Relaxed structures from a DFT study of interstitial H in amorphous In-Ga-Zn oxide (In:Ga:Zn = 1:1:4)

They can include metastable forms and reference structures, such as a clean host or a free molecule. Learned potentials proposed many of the starting structures, and made any amorphous part.

A periodic cell (Ga12HIn12O84Zn48, charge -1), relaxed in HSE06:
157
Lattice="12.5053 0 0 0 12.5053 0 0 0 12.5053" pbc="T T T"
O 0.334 7.759 0.039
Zn 10.998 7.255 0.438
Zn 3.432 8.422 0.424
O 5.442 11.004 0.402
O 1.305 1.667 0.488
Zn 6.756 9.556 0.549
O 10.728 12.449 0.545
Ga 3.661 5.168 0.556
In 7.709 5.191 0.588
O 9.85 5.618 0.636
O 5.361 8.028 0.721
H 9.712 9.619 0.854
O 1.763 5.166 1.026
In 11.086 1.893 1.145
O 6.458 3.183 1.051
O 0.485 11.057 1.145
Ga 7.582 1.73 1.276
Zn 0.775 9.195 1.287
Zn 1.315 3.336 1.486
O 9.464 10.336 1.484
Zn 1.484 0.174 1.751
O 9.165 2.492 1.821
O 2.324 8.228 2.044
O 11.905 3.546 2.203
Zn 1.116 6.567 2.23
In 5.22 11.831 2.249
O 3.317 0.187 2.342
Zn 10.713 5.059 2.333
O 11.662 6.797 2.337
O 4.256 5.179 2.375
O 7.032 5.903 2.39
Zn 5.397 6.955 2.362
O 6.767 0.653 2.513
O 6.882 9.925 2.489
In 11.248 11.384 2.452
O 12.271 0.761 2.745
Zn 5.912 4.14 2.652
O 12.034 9.409 3.268
Ga 8.542 9.947 3.313
O 1.939 3.069 3.424
Ga 10.96 7.915 3.641
O 9.134 8.148 3.554
Zn 8.906 3.164 3.699
Zn 3.061 1.468 3.783
Zn 3.011 4.662 3.936
O 9.546 5.014 3.893
Zn 8.148 6.375 3.909
Zn 2.941 8.06 3.884
O 9.692 11.311 3.87
In 12.321 2.581 4.009
O 6.996 3.317 4
O 4.906 7.853 4.041
O 1.821 6.336 4.145
Zn 5.88 9.509 4.137
Zn 6.309 1.469 4.192
O 5.216 11.359 4.314
O 10.204 1.989 4.51
O 4.609 2.223 4.67
Zn 9.246 0.342 4.864
Zn 0.617 9.649 4.897
O 11.359 6.923 5.145
O 2.583 9.524 5.12
O 7.515 9.986 5.156
Zn 3.574 11.17 5.266
O 2.594 0.293 5.378
O 12.226 4.425 5.404
O 6.895 5.823 5.442
Zn 5.862 4.002 5.466
O 4.144 5.099 5.53
Ga 0.566 6.207 5.525
O 7.448 0.701 5.614
O 12.45 11.269 5.64
Zn 10.333 5.042 5.688
Zn 5.129 6.833 5.739
O 0.069 1.77 5.872
Ga 0.95 0.188 6.169
O 0.717 8.132 6.29
O 10.028 9.278 6.387
In 6.493 11.562 6.432
Zn 4.081 1.891 6.474
Zn 10.72 1.98 6.502
Ga 8.273 9.151 6.65
Zn 10.809 11.031 6.606
O 9.271 3.32 6.838
Zn 11.305 7.977 6.864
O 4.758 10.506 6.938
O 9.878 0.253 7.011
Zn 0.583 3.466 6.96
O 5.934 2.934 7.103
O 2.485 2.975 7.09
Zn 3.109 4.795 7.14
Ga 7.697 6.085 7.083
O 9.523 6.218 7.074
O 7.092 7.837 7.147
In 2.467 8.775 7.196
O 1.229 5.63 7.263
O 4.253 7.68 7.338
In 7.776 1.901 7.414
O 7.429 10.277 7.878
O 1.02 0.292 7.98
O 4.016 0.782 8.084
O 6.774 0.318 8.388
O 11.807 2.994 8.386
In 5.725 8.979 8.357
Zn 3.83 11.42 8.425
Zn 2.301 1.591 8.488
O 7.051 5.235 8.546
O 11.139 10.762 8.546
Zn 9.983 3.663 8.617
O 2.265 10.32 8.587
Zn 5.606 3.959 8.727
O 11.733 7.539 8.789
Ga 0.742 6.452 8.883
Zn 9.915 6.773 8.925
O 3.882 4.886 8.972
Zn 0.461 11.367 9.055
In 10.115 0.051 9.166
O 2.093 7.695 9.18
O 9.06 1.913 9.257
Zn 3.838 6.793 9.257
Zn 5.262 1.001 9.561
O 9.041 8.349 9.625
Zn 7.3 11.307 9.572
O 9.937 5.12 9.843
O 5.341 10.715 9.788
O 5.319 7.731 10.005
In 10.858 9.331 10.065
O 1.914 2.387 10.17
O 6.024 2.668 10.175
Zn 7.951 5.363 10.181
O 11.864 0.342 10.335
In 12.381 2.34 10.265
Zn 2.644 4.184 10.316
O 0.984 5.283 10.281
Zn 1.889 9.307 10.333
O 9.011 11.311 10.465
O 0.168 10.191 10.7
Zn 7.912 2.133 10.8
O 4.024 0.356 11.031
Ga 8.32 8.544 11.385
Ga 4.42 11.098 11.408
O 8.202 3.937 11.514
O 7.57 6.761 11.545
Zn 10.178 4.41 11.643
Ga 5.637 7.035 11.654
O 3.088 9.862 11.705
Zn 2.813 1.627 11.817
O 11.325 2.959 11.867
Zn 5.5 3.373 11.867
Zn 1.353 6.328 11.863
O 3.343 6.662 11.918
Zn 12.198 11.69 11.928
O 3.54 3.569 12.043
O 10.116 8.69 12.017
O 7.81 0.825 12.215
O 5.55 5.327 12.345
Zn 9.016 11.811 12.369

A periodic cell (Ga12In12O84Zn48), relaxed in r2SCAN:
156
Lattice="12.5053 0 0 0 12.5053 0 0 0 12.5053" pbc="T T T"
O 5.716 5.251 0.006
O 0.716 7.948 0.01
O 1.165 1.835 0.248
Zn 11.411 7.241 0.431
Zn 3.405 8.387 0.527
O 8.329 9.74 0.456
O 5.463 11.221 0.452
O 10.033 5.676 0.595
Ga 3.756 5.13 0.685
In 7.894 5.358 0.678
O 5.351 8.03 0.767
O 10.639 12.251 0.762
Zn 6.376 9.661 0.894
O 1.832 5.216 1.058
O 6.053 2.721 1.207
Ga 7.541 1.646 1.321
In 10.909 1.815 1.287
O 0.554 11.153 1.298
Zn 1.275 3.411 1.399
Zn 0.917 9.29 1.454
Zn 1.41 0.372 1.631
O 9.02 2.667 1.739
O 3.255 0.867 1.888
In 4.999 12.334 2.085
O 11.892 3.524 2.2
O 2.422 8.258 2.207
Zn 10.762 5.073 2.331
O 11.923 6.7 2.296
Zn 1.368 6.547 2.392
O 4.319 5.242 2.475
O 7.09 5.857 2.472
Ga 8.672 9.418 2.455
Zn 5.915 4.118 2.579
Zn 5.696 7.229 2.575
O 6.949 0.488 2.714
O 6.909 9.09 2.687
O 12.327 0.92 2.791
In 11.447 11.486 2.848
O 9.363 7.841 3.144
O 9.447 10.922 3.139
O 12.134 9.375 3.266
O 1.998 3.306 3.376
Ga 11.146 7.82 3.558
Zn 2.981 1.63 3.709
Zn 8.878 2.993 3.71
O 4.753 11.145 3.714
O 9.663 4.799 3.927
Zn 8.302 6.215 3.935
In 0.059 2.833 4.046
O 6.976 3.367 4.012
Zn 3.177 4.798 4.054
Zn 3.031 8.177 4.055
O 9.656 1.275 4.176
O 4.949 7.952 4.246
Zn 5.912 9.719 4.222
Zn 8.377 12.243 4.205
Zn 6.26 1.575 4.266
O 1.907 6.403 4.333
O 4.52 2.181 4.682
O 2.222 0.198 4.814
Zn 0.513 9.631 5.043
O 11.359 6.896 5.121
Zn 3.451 11.245 5.08
O 2.449 9.571 5.286
O 7.345 10.497 5.298
O 12.085 11.363 5.276
Zn 6.056 4.177 5.533
O 12.278 4.456 5.5
O 7.1 5.876 5.481
Ga 0.58 6.278 5.65
O 7.259 0.739 5.704
O 4.295 5.185 5.676
O 12.303 1.777 5.813
Zn 10.325 4.93 5.787
Ga 0.756 0.194 5.883
Zn 10.345 1.597 5.935
Zn 5.232 6.988 5.913
O 9.893 9.317 6.348
O 0.571 8.192 6.444
Zn 4.241 2.144 6.546
Ga 8.116 9.384 6.576
Zn 10.64 11.087 6.621
O 9.491 3.253 6.754
O 4.491 10.867 6.776
In 6.319 11.773 6.814
O 2.386 3.015 6.893
Zn 11.085 7.906 6.872
O 6.058 3.029 7.125
Zn 0.425 3.414 7.074
Zn 3.062 4.817 7.149
Ga 7.799 6.251 7.145
O 7.018 7.949 7.05
O 9.713 0.242 7.189
O 9.638 6.293 7.161
In 2.394 8.819 7.349
O 1.241 5.692 7.363
In 7.888 1.883 7.459
O 4.273 7.852 7.497
O 1.303 0.097 7.65
O 7.353 10.31 8.008
Zn 3.259 11.742 8.005
O 4.024 0.986 8.072
Zn 2.173 1.73 8.352
O 11.287 10.842 8.452
O 6.799 0.395 8.609
Zn 10.206 3.54 8.611
O 7.079 5.39 8.582
In 5.805 8.953 8.62
O 12.035 2.964 8.707
Zn 5.67 4.038 8.759
O 2.262 10.333 8.795
O 11.705 7.549 8.863
O 3.896 4.879 8.954
Ga 0.722 6.463 8.995
Zn 9.933 6.756 9.116
Zn 0.551 11.456 9.108
In 10.269 0.18 9.234
O 9.087 1.996 9.317
Zn 3.827 6.792 9.272
O 2.082 7.701 9.319
Zn 5.209 1.055 9.624
O 9.025 8.387 9.732
Zn 7.444 11.344 9.709
O 9.905 5.026 9.853
In 10.916 9.415 9.964
O 2.094 2.345 10.135
O 5.41 7.516 10.061
O 5.687 10.517 10.098
O 6.053 2.732 10.201
Zn 7.929 5.339 10.242
Zn 2.72 4.176 10.346
O 12.048 0.321 10.382
O 1.025 5.269 10.386
O 9.22 11.29 10.46
Zn 1.816 9.265 10.569
In 0.101 2.327 10.664
O 0.164 10.263 10.766
Zn 7.929 2.159 10.858
O 4.054 0.326 11.038
Ga 4.475 11.073 11.394
O 8.133 3.996 11.639
Ga 8.74 8.405 11.605
Zn 10.184 4.353 11.656
O 7.622 6.934 11.729
Ga 5.571 6.949 11.767
O 3.175 9.836 11.793
Zn 2.956 1.645 11.917
O 11.064 2.741 11.919
Zn 5.567 3.334 11.943
Zn 1.509 6.344 11.901
O 10.523 8.547 11.923
O 3.52 6.61 11.993
O 3.576 3.598 12.084
Zn 12.112 11.613 12.061
O 7.865 0.79 12.238
Zn 8.98 11.682 12.378
